Relaxed structures from a DFT study of an ordered monolayer of the phosphonic acid C10H6F17O3P (R-PO(OH)2 → RPO3H* + ½ H2, R = 1H,1H,2H,2H-perfluorodecyl) on bare Au(111)

They can include metastable forms, forms that only their symmetry keeps from distorting, and reference structures, such as a clean host or a free molecule. Many lattices were held, and may come from another functional. Learned potentials proposed many of the starting structures, and made any amorphous part.

A slab (16 Au, 10 C, 17 F, 5 H, 3 O and 1 P atoms), relaxed in rev-vdW-DF2 with the first 8 atoms held:
52
Lattice="-2.8994 5.0219 0 -4.3491 -2.5109 0 0 0 42" pbc="T T F"
Au -4.349 -0.837 1
Au -1.45 -0.837 1
Au -5.799 1.674 1
Au -2.899 1.674 1
Au -2.899 -1.674 3.367
Au -4.349 0.837 3.367
Au -1.45 0.837 3.367
Au -2.899 3.348 3.367
Au -4.342 -2.505 5.744
Au -4.344 2.498 5.734
Au -2.908 0.001 5.756
Au -1.447 2.487 5.777
Au -5.789 1.67 8.106
Au -2.894 1.675 8.13
Au -4.333 4.168 8.094
Au -4.33 -0.89 8.153
O -3.97 -0.762 10.405
O -3.184 1.735 10.46
O -5.629 1.16 10.82
H -1.97 2.936 10.806
P -4.112 0.636 11.001
H -1.711 0.074 12.578
C -3.854 0.545 12.785
H -2.738 -1.31 13.028
H -3.808 1.585 13.145
C -2.586 -0.23 13.178
H -4.743 0.083 13.242
C -2.281 0.054 14.641
F -2.938 4.309 14.56
F -1.838 1.363 14.769
F -4.529 2.852 15.101
C -4.101 4.143 15.276
F -3.428 -0.059 15.391
F -5.921 1.036 16.79
C -3.811 4.372 16.804
F -0.465 0.63 16.957
F -3.202 2.119 17.295
C -2.757 3.399 17.45
F -2.087 -0.799 17.481
F -4.612 0.328 19.014
C -2.512 3.649 18.987
F -6.42 2.419 19.153
F -1.886 1.395 19.491
C -5.81 0.172 19.649
F -3.697 3.495 19.645
C -5.582 0.412 21.183
F -3.325 -0.435 21.262
F -5.144 1.688 21.381
F -0.595 0.683 21.794
C -4.534 -0.542 21.851
F -2.409 2.746 21.852
F -4.412 -0.186 23.152

A slab (16 Au, 10 C, 17 F, 5 H, 3 O and 1 P atoms), relaxed in rev-vdW-DF2 with the first 8 atoms held:
52
Lattice="-2.8994 5.0219 0 -4.3491 -2.5109 0 0 0 42" pbc="T T F"
Au -4.349 -0.837 1
Au -1.45 -0.837 1
Au -5.799 1.674 1
Au -2.899 1.674 1
Au -2.899 -1.674 3.367
Au -4.349 0.837 3.367
Au -1.45 0.837 3.367
Au -2.899 3.348 3.367
Au -2.894 0.008 5.733
Au -7.238 2.512 5.739
Au -4.348 2.503 5.76
Au -1.468 2.521 5.775
Au -4.326 -0.818 8.103
Au -1.432 -0.806 8.102
Au -5.797 1.71 8.142
Au -2.852 1.677 8.135
O -3.181 1.352 10.349
O -5.708 1.999 10.513
O -3.934 3.766 10.815
H -2.951 4 10.811
P -4.27 2.2 11.006
H -2.052 1.509 12.704
C -4.22 1.89 12.797
H -3.027 0.086 13.083
H -5.112 1.308 13.076
C -2.941 1.169 13.258
H -4.317 2.87 13.289
F -0.456 0.719 14.694
C -2.712 1.442 14.734
F -2.314 2.761 14.892
F -2.03 -0.77 15.198
C -1.628 0.528 15.387
F -3.883 1.283 15.438
C -1.367 0.754 16.919
F -6.375 2.442 16.915
F -5.283 -0.474 17.084
F -3.657 3.526 17.419
F -2.552 0.591 17.575
C -3.213 4.807 17.572
C -0.072 0.04 19.109
F -5.076 1.734 19.145
F -3.973 -1.192 19.269
F -2.357 2.806 19.616
F -1.261 -0.102 19.763
C -6.277 1.582 19.775
C -6.053 1.822 21.31
F -3.795 0.98 21.395
F -5.618 3.098 21.511
F -5.412 -0.418 21.918
C -5.006 0.868 21.979
F -2.884 4.155 21.974
F -4.889 1.22 23.281

A slab (16 Au, 10 C, 17 F, 5 H, 3 O and 1 P atoms), relaxed in rev-vdW-DF2 with the first 8 atoms held:
52
Lattice="-2.8994 5.0219 0 -4.3491 -2.5109 0 0 0 42" pbc="T T F"
Au -4.349 -0.837 1
Au -1.45 -0.837 1
Au -5.799 1.674 1
Au -2.899 1.674 1
Au -2.899 -1.674 3.367
Au -4.349 0.837 3.367
Au -1.45 0.837 3.367
Au -2.899 3.348 3.367
Au -1.441 2.482 5.735
Au -2.884 -0.03 5.751
Au -4.348 2.497 5.753
Au -2.911 5.002 5.759
Au -4.331 -1.001 8.086
Au -5.764 1.589 8.108
Au -2.843 1.622 8.092
Au -4.306 4.055 8.213
O -3.924 0.157 9.98
O -1.483 -0.456 10.678
P -2.947 -0.298 11.095
H -4.332 -2.046 11.32
O -3.505 -1.653 11.727
H -2.694 1.921 11.764
C -3.118 1.046 12.291
H -4.2 1.232 12.378
H -1.422 0.639 13.637
C -2.491 0.902 13.68
F -6.144 0.664 13.764
H -3.008 0.131 14.273
F -3.906 2.729 14.272
C -2.616 2.246 14.385
C -2.244 2.22 15.901
F -5.258 -0.599 15.991
F -6.169 2.044 16.069
F -2.96 1.214 16.491
F -3.854 3.829 16.601
C -2.518 3.554 16.684
C -2.128 3.535 18.208
F -5.14 0.771 18.311
F -3.189 -1.647 18.368
F -0.878 0.121 18.846
F -2.82 2.527 18.817
C -6.792 2.37 18.965
C -6.432 2.362 20.496
F -5.1 2.097 20.631
F -3.087 -0.316 20.684
F -5.16 -1.003 21.095
F -2.796 3.886 21.114
C -3.837 -1.311 21.236
C -3.535 -1.315 22.773
F -5.142 3.404 23.017
F -3.789 -0.074 23.25
F -4.324 -2.196 23.424

A slab (16 Au, 10 C, 17 F, 5 H, 3 O and 1 P atoms), relaxed in rev-vdW-DF2 with the first 8 atoms held:
52
Lattice="5.7987 0 0 2.8994 5.0219 0 0 0 42" pbc="T T F"
Au 2.899 1.674 1
Au 5.799 1.674 1
Au 4.349 4.185 1
Au 7.248 4.185 1
Au 1.45 0.837 3.367
Au 4.349 0.837 3.367
Au 2.899 3.348 3.367
Au 5.799 3.348 3.367
Au 1.476 2.495 5.731
Au 2.907 5.017 5.72
Au 5.802 5.01 5.745
Au 4.348 2.509 5.757
Au 5.831 1.669 8.082
Au 4.361 4.164 8.126
Au 7.271 4.162 8.096
Au 2.932 1.662 8.16
O 3.057 1.247 10.427
O 4.147 4.36 10.357
P 1.838 0.567 11.05
H 5.565 1.364 11.061
O 6.479 1.699 11.201
H 5.855 4.199 12.571
C 2.303 0.056 12.721
H 3.832 1.608 12.939
H 4.295 4.733 13.244
C 3.023 1.145 13.527
H 2.327 1.943 13.827
F 7.449 4.577 14.431
C 3.63 0.538 14.778
F 5.543 1.917 15.078
F 5.548 4.948 15.526
C 4.366 1.56 15.699
F 3.581 2.675 15.804
C 4.689 1.05 17.146
F 8.106 4.811 17.064
F 1.156 1.622 17.511
F 5.47 3.26 17.651
F 3.528 1.007 17.856
C 5.703 1.947 17.933
C 5.599 1.77 19.496
F 7.552 3.136 19.627
F 5.278 0.483 19.794
F 4.595 2.584 19.935
F 1.933 1.013 20.241
C 6.923 2.113 20.266
C 6.679 2.532 21.755
F 6.108 3.77 21.776
F 3.054 3.472 22.127
F 5.826 1.629 22.328
C 2.156 2.609 22.654
F 2.735 1.399 22.799
F 1.789 3.06 23.876

A slab (20 Au, 10 C, 17 F, 5 H, 3 O and 1 P atoms), relaxed in rev-vdW-DF2 with the first 10 atoms held:
56
Lattice="-1.4497 7.5328 0 -4.3491 -2.5109 0 0 0 42" pbc="T T F"
Au -4.349 -0.837 1
Au -1.45 -0.837 1
Au -2.899 1.674 1
Au -4.349 4.185 1
Au -1.45 4.185 1
Au -2.899 -1.674 3.367
Au -4.349 0.837 3.367
Au -1.45 0.837 3.367
Au -2.899 3.348 3.367
Au -1.45 5.859 3.367
Au -4.32 2.497 5.733
Au -5.774 5.021 5.741
Au -2.875 5.012 5.717
Au -2.883 -0.005 5.766
Au -1.428 2.486 5.781
Au -2.875 1.686 8.133
Au -4.304 4.182 8.132
Au -1.434 4.206 8.13
Au -2.839 6.649 8.126
Au -4.318 -0.876 8.154
O -3.256 1.618 10.35
O -4.101 -0.861 10.488
H -0.989 0.432 10.947
O -1.683 -0.292 11.014
P -3.196 0.252 11.04
H -1.402 3.531 12.247
H -4.687 2.432 12.448
C -3.666 0.534 12.764
C -4.915 1.43 12.841
H -3.835 -0.447 13.239
H -2.819 1.013 13.282
F -3.249 4.757 13.832
F -1.684 6.325 13.998
C -1.022 4.059 14.283
C -2.127 5.139 14.527
F -1.514 2.839 14.715
F -4.297 1.862 15.089
F -3.34 -1.566 15.707
F -1.849 0.081 15.722
C -2.5 5.379 16.036
C -2.196 -1.108 16.299
F -2.888 4.186 16.573
F -1.376 5.816 16.674
F -4.679 0.003 17.38
F -3.044 1.47 17.726
C -2.485 -0.847 17.828
C -3.558 0.265 18.112
F -1.323 -0.462 18.429
F -4.363 5.519 18.393
F -1.591 4.208 19.181
C -3.986 0.371 19.619
F -4.128 2.772 19.818
F -0.386 1.79 19.943
C -4.842 1.636 19.966
F -2.879 0.401 20.417
F -0.889 4.053 21.257

A slab (20 Au, 10 C, 17 F, 5 H, 3 O and 1 P atoms), relaxed in rev-vdW-DF2 with the first 10 atoms held:
56
Lattice="-1.4497 7.5328 0 -4.3491 -2.5109 0 0 0 42" pbc="T T F"
Au -4.349 -0.837 1
Au -1.45 -0.837 1
Au -2.899 1.674 1
Au -4.349 4.185 1
Au -1.45 4.185 1
Au -2.899 -1.674 3.367
Au -4.349 0.837 3.367
Au -1.45 0.837 3.367
Au -2.899 3.348 3.367
Au -1.45 5.859 3.367
Au -4.314 2.489 5.733
Au -5.768 5.015 5.744
Au -2.868 5.005 5.719
Au -2.876 -0.012 5.771
Au -1.421 2.477 5.783
Au -2.866 1.671 8.14
Au -4.295 4.168 8.135
Au -1.421 4.185 8.13
Au -2.828 6.632 8.129
Au -4.307 -0.892 8.159
O -3.259 1.613 10.361
O -4.085 -0.87 10.496
H -0.978 0.441 10.945
O -1.669 -0.286 11.018
P -3.186 0.247 11.049
H -1.397 3.474 12.311
H -4.699 2.392 12.47
C -3.643 0.512 12.779
C -4.902 1.39 12.88
H -3.793 -0.475 13.249
H -2.795 0.997 13.289
F -3.222 4.684 13.92
F -1.683 6.282 14.016
C -0.976 4.031 14.331
C -2.092 5.099 14.58
F -1.442 2.812 14.791
F -4.238 1.858 15.11
F -3.275 -1.579 15.76
F -1.788 0.071 15.791
C -2.432 5.369 16.089
C -2.134 -1.126 16.357
F -2.789 4.185 16.667
F -1.298 5.838 16.688
F -4.587 0.041 17.424
F -2.929 1.456 17.847
C -2.421 -0.877 17.886
C -3.474 0.25 18.183
F -4.324 5.494 18.443
F -1.254 -0.518 18.491
F -1.304 4.423 19.255
C -3.924 0.307 19.688
F -0.454 1.803 19.923
C -4.632 1.64 20.099
F -3.767 2.677 20.099
F -2.844 0.152 20.508
F -0.78 4.007 21.349

A slab (20 Au, 10 C, 17 F, 5 H, 3 O and 1 P atoms), relaxed in rev-vdW-DF2 with the first 10 atoms held:
56
Lattice="-1.4497 7.5328 0 -4.3491 -2.5109 0 0 0 42" pbc="T T F"
Au -4.349 -0.837 1
Au -1.45 -0.837 1
Au -2.899 1.674 1
Au -4.349 4.185 1
Au -1.45 4.185 1
Au -2.899 -1.674 3.367
Au -4.349 0.837 3.367
Au -1.45 0.837 3.367
Au -2.899 3.348 3.367
Au -1.45 5.859 3.367
Au -4.316 2.497 5.718
Au -1.417 2.496 5.727
Au -2.866 -0.032 5.784
Au -5.775 5.01 5.769
Au -2.867 5.021 5.751
Au -4.285 -0.846 8.12
Au -2.866 1.682 8.12
Au -4.268 4.131 8.143
Au -1.384 4.173 8.132
Au -2.832 6.636 8.182
O -0.589 1.733 10.27
O -2.724 6.745 10.515
P -0.536 0.436 11.091
H -4.113 5.737 11.095
O -4.81 5.063 11.355
H -1.188 2.944 12.36
H -2.421 0.603 12.455
C -1.354 0.782 12.671
C -1.169 2.219 13.188
H -1.033 0.033 13.41
F -3.518 2.495 13.464
H -4.566 -0.175 13.73
F -2.128 4.893 13.769
C -2.306 2.555 14.135
C -2.208 3.97 14.783
F -4.482 4.641 14.917
F -2.361 1.619 15.148
F -1.049 4.013 15.505
C -3.403 4.38 15.718
F -2.635 6.637 15.84
F -3.811 -0.849 16.42
F -3.7 3.34 16.547
C -3.134 5.636 16.625
C -2.961 -1.352 17.364
F -2.205 5.294 17.56
F -2.064 0.815 17.791
F -5.016 5.139 18.007
F -4.873 0.724 18.21
C -2.681 -0.225 18.426
C -3.963 0.324 19.14
F -1.852 -0.716 19.392
F -3.291 2.623 19.417
F -4.502 -0.68 19.894
C -3.735 1.543 20.096
F -4.923 1.854 20.665
F -2.853 1.242 21.073

A slab (24 Au, 10 C, 17 F, 5 H, 3 O and 1 P atoms), relaxed in rev-vdW-DF2 with the first 12 atoms held:
60
Lattice="-4.3491 7.5328 0 -4.3491 -2.5109 0 0 0 42" pbc="T T F"
Au -4.349 -0.837 1
Au -1.45 -0.837 1
Au -5.799 1.674 1
Au -2.899 1.674 1
Au -7.248 4.185 1
Au -4.349 4.185 1
Au -2.899 -1.674 3.367
Au -4.349 0.837 3.367
Au -1.45 0.837 3.367
Au -5.799 3.348 3.367
Au -2.899 3.348 3.367
Au -4.349 5.859 3.367
Au -4.349 -2.492 5.748
Au -5.809 5.018 5.731
Au -2.91 5.022 5.734
Au -2.906 0.018 5.772
Au -4.346 2.513 5.76
Au -1.453 2.509 5.797
Au -4.379 -0.871 8.125
Au -5.845 1.731 8.147
Au -5.787 6.663 8.11
Au -2.951 1.717 8.156
Au -7.238 4.178 8.162
Au -4.366 4.227 8.178
O -3.914 -0.856 10.314
O -3.07 1.626 10.469
H -1.782 2.805 11.027
P -3.925 0.488 11.053
O -5.438 1.002 11.182
H -1.238 -0.185 11.925
H -6.561 5.874 12.136
C -1.981 -0.678 12.577
C -3.27 0.155 12.705
H -3.09 1.119 13.208
H -4.028 -0.394 13.284
F -7.83 3.636 13.253
F -4.944 4.478 13.267
C -4.532 5.598 13.943
C -5.696 6.648 13.937
F -0.819 0.313 14.399
F -6.164 2.112 14.705
F -3.275 2.957 14.837
F -2.298 -1.276 14.853
C -2.865 4.129 15.419
C -4.059 5.15 15.37
F -5.122 4.562 15.99
F -4.742 0.248 16.055
F -3.693 6.264 16.071
F -2.072 1.449 16.7
C -2.374 3.81 16.885
C -5.734 0.082 16.983
F -6.095 2.404 17.38
F -3.252 -1.469 17.643
F -3.456 3.536 17.666
C -5.067 -0.088 18.392
F -0.656 0.015 18.494
C -4.226 -1.395 18.573
F -4.226 0.96 18.623
F -1.691 2.417 19.351
F -3.654 -1.363 19.8

A slab (24 Au, 10 C, 17 F, 5 H, 3 O and 1 P atoms), relaxed in rev-vdW-DF2 with the first 12 atoms held:
60
Lattice="-4.3491 7.5328 0 -4.3491 -2.5109 0 0 0 42" pbc="T T F"
Au -4.349 -0.837 1
Au -1.45 -0.837 1
Au -5.799 1.674 1
Au -2.899 1.674 1
Au -7.248 4.185 1
Au -4.349 4.185 1
Au -2.899 -1.674 3.367
Au -4.349 0.837 3.367
Au -1.45 0.837 3.367
Au -5.799 3.348 3.367
Au -2.899 3.348 3.367
Au -4.349 5.859 3.367
Au -4.353 2.506 5.73
Au -2.9 5.014 5.732
Au -5.775 -0.006 5.752
Au -2.884 -0.015 5.773
Au -0.003 0 5.799
Au -5.791 5.024 5.756
Au -4.371 -0.844 8.137
Au -2.908 1.712 8.108
Au -7.211 4.125 8.142
Au -5.788 1.694 8.166
Au -4.309 4.157 8.175
Au -5.767 6.648 8.153
O -4.154 -0.394 10.319
O -5.987 6.37 10.383
P -2.864 -0.614 11.114
H -2.123 1.636 11.113
C -2.466 0.959 11.916
H -4.551 1.594 11.992
F -3.179 3.813 12.135
O -3.218 -1.612 12.328
H -6.981 5.139 12.373
H -1.605 0.796 12.584
C -3.675 1.535 12.659
C -3.394 2.93 13.18
F -5.692 3.493 13.244
H -3.949 0.895 13.513
F -4.343 5.805 13.617
F -2.247 2.942 13.952
C -4.569 3.484 14.05
C -4.407 4.92 14.66
F -6.752 5.241 14.96
F -0.986 0.16 15.11
F -4.776 2.601 15.071
F -3.241 4.969 15.367
C -5.568 5.361 15.629
F -3.444 -0.219 16.225
C -5.454 6.837 16.168
F -2.044 2.116 16.623
F -5.573 4.522 16.704
F -4.331 6.913 16.939
C -2.335 -0.22 17.027
C -2.193 1.217 17.636
F -4.557 1.687 17.808
F -2.522 -1.098 18.053
F -1.092 1.26 18.443
C -3.404 1.697 18.508
F -3.153 2.967 18.904
F -3.547 0.923 19.605

A slab (24 Au, 10 C, 17 F, 5 H, 3 O and 1 P atoms), relaxed in rev-vdW-DF2 with the first 12 atoms held:
60
Lattice="5.7987 5.0219 0 -2.8994 5.0219 0 0 0 42" pbc="T T F"
Au 0 1.674 1
Au -1.45 4.185 1
Au 1.45 4.185 1
Au 4.349 4.185 1
Au 0 6.696 1
Au 2.899 6.696 1
Au 0 3.348 3.367
Au 2.899 3.348 3.367
Au -1.45 5.859 3.367
Au 1.45 5.859 3.367
Au 4.349 5.859 3.367
Au 2.899 8.37 3.367
Au 1.389 2.525 5.749
Au -0.04 5.017 5.742
Au 1.396 7.533 5.744
Au 4.299 7.533 5.731
Au 2.849 5.006 5.767
Au 5.733 5.015 5.759
Au -1.516 4.187 8.148
Au 4.309 4.178 8.149
Au -0.098 6.692 8.093
Au 2.862 6.714 8.103
Au -0.075 1.678 8.156
Au 1.348 4.197 8.162
O 4.18 3.894 10.394
O 1.639 4.594 10.398
P 2.812 3.886 11.08
O 2.353 2.358 11.342
H 0.19 6.73 11.321
H 3.257 6.638 11.682
H 4.763 5.929 12.314
C 3.688 6.059 12.517
C 3.008 4.687 12.688
F -1.741 3.94 12.786
H 2.005 4.782 13.133
H 3.606 4.039 13.345
F -0.102 2.762 13.719
C 3.504 6.878 13.779
C -1.412 3.143 13.855
F 2.173 7.276 13.88
F -0.616 5.976 14.221
F 3.767 6.113 14.889
C -1.564 3.989 15.171
F 2.966 9.52 15.186
C -0.545 5.179 15.331
F 0.712 4.65 15.412
F 3.049 3.079 15.791
F -1.406 3.168 16.247
F 0.868 1.619 16.495
C -0.797 6.069 16.608
C 0.249 7.222 16.834
F 1.506 6.693 16.851
F 3.831 5.118 17.425
F -0.783 5.257 17.705
C 2.951 2.999 18.169
F 1.691 3.524 18.2
C 3.952 4.184 18.389
F 2.33 8.763 18.414
F 0.208 7.173 19.226
F 3.67 4.756 19.582

A slab (24 Au atoms), relaxed in rev-vdW-DF2 with the first 12 atoms held:
24
Lattice="5.7987 5.0219 0 -2.8994 5.0219 0 0 0 42" pbc="T T F"
Au 0 1.674 1
Au -1.45 4.185 1
Au 1.45 4.185 1
Au 4.349 4.185 1
Au 0 6.696 1
Au 2.899 6.696 1
Au 0 3.348 3.367
Au 2.899 3.348 3.367
Au -1.45 5.859 3.367
Au 1.45 5.859 3.367
Au 4.349 5.859 3.367
Au 2.899 8.37 3.367
Au 1.408 2.512 5.757
Au -0.044 5.026 5.758
Au 2.858 5.026 5.758
Au 5.757 5.026 5.758
Au 1.41 7.536 5.758
Au 4.308 7.536 5.756
Au -0.062 1.675 8.176
Au -1.511 4.189 8.177
Au 1.387 4.187 8.177
Au 4.288 4.185 8.178
Au -0.062 6.698 8.176
Au 2.838 6.696 8.176

A slab (24 Au, 10 C, 17 F, 5 H, 3 O and 1 P atoms), relaxed in rev-vdW-DF2 with the first 12 atoms held:
60
Lattice="-4.3491 7.5328 0 -4.3491 -2.5109 0 0 0 42" pbc="T T F"
Au -4.349 -0.837 1
Au -1.45 -0.837 1
Au -5.799 1.674 1
Au -2.899 1.674 1
Au -7.248 4.185 1
Au -4.349 4.185 1
Au -2.899 -1.674 3.367
Au -4.349 0.837 3.367
Au -1.45 0.837 3.367
Au -5.799 3.348 3.367
Au -2.899 3.348 3.367
Au -4.349 5.859 3.367
Au -4.367 2.51 5.731
Au -1.449 2.508 5.749
Au -2.915 5.013 5.729
Au -2.903 -0.006 5.791
Au -0.012 0.001 5.775
Au -5.805 5.039 5.766
Au -4.409 -0.814 8.107
Au -2.962 1.716 8.137
Au -7.249 4.125 8.124
Au -5.832 1.695 8.174
Au -4.355 4.162 8.181
Au -5.832 6.634 8.164
O -4.36 -0.953 10.3
O -5.55 6.745 10.414
P -0.876 0.552 11.061
O -2.286 1.244 11.447
H -2.197 2.203 11.624
H -6.826 4.661 11.692
H -3.58 5.811 12.069
C -7.553 4.272 12.426
C -4.374 -2.284 12.622
F -4.861 3.122 12.827
H -4.02 -1.315 13.01
H -0.759 -0.182 13.332
F -6.504 1.747 13.412
C -6.836 4.076 13.748
C -5.824 2.885 13.777
F -6.13 5.224 14.076
F -3.195 1.52 14.299
F -7.747 3.864 14.759
F -4.912 0.265 14.932
C -4.179 1.379 15.235
C -5.125 2.632 15.164
F -4.388 3.742 15.462
F -1.547 0.079 15.836
F -6.09 2.465 16.112
F -3.271 -1.202 16.413
C -3.513 1.164 16.649
C -2.56 -0.083 16.738
F -2.787 2.278 16.958
F -4.286 6.073 17.398
F -4.501 1.008 17.575
F -5.995 4.833 18.013
C -1.918 -0.311 18.15
C -5.321 5.978 18.257
F -1.179 0.786 18.486
F -2.905 -0.483 19.076
F -4.832 5.931 19.518

A slab (24 Au atoms), relaxed in rev-vdW-DF2 with the first 12 atoms held:
24
Lattice="-4.3491 7.5328 0 -4.3491 -2.5109 0 0 0 42" pbc="T T F"
Au -4.349 -0.837 1
Au -1.45 -0.837 1
Au -5.799 1.674 1
Au -2.899 1.674 1
Au -7.248 4.185 1
Au -4.349 4.185 1
Au -2.899 -1.674 3.367
Au -4.349 0.837 3.367
Au -1.45 0.837 3.367
Au -5.799 3.348 3.367
Au -2.899 3.348 3.367
Au -4.349 5.859 3.367
Au -5.798 0.002 5.75
Au -2.899 0.002 5.75
Au -4.35 2.513 5.75
Au -2.9 5.023 5.75
Au -4.349 -2.509 5.75
Au -5.8 5.023 5.75
Au -4.352 -0.836 8.156
Au -1.453 -0.836 8.156
Au -5.802 1.675 8.156
Au -2.903 1.675 8.156
Au -7.251 4.186 8.157
Au -4.352 4.187 8.157
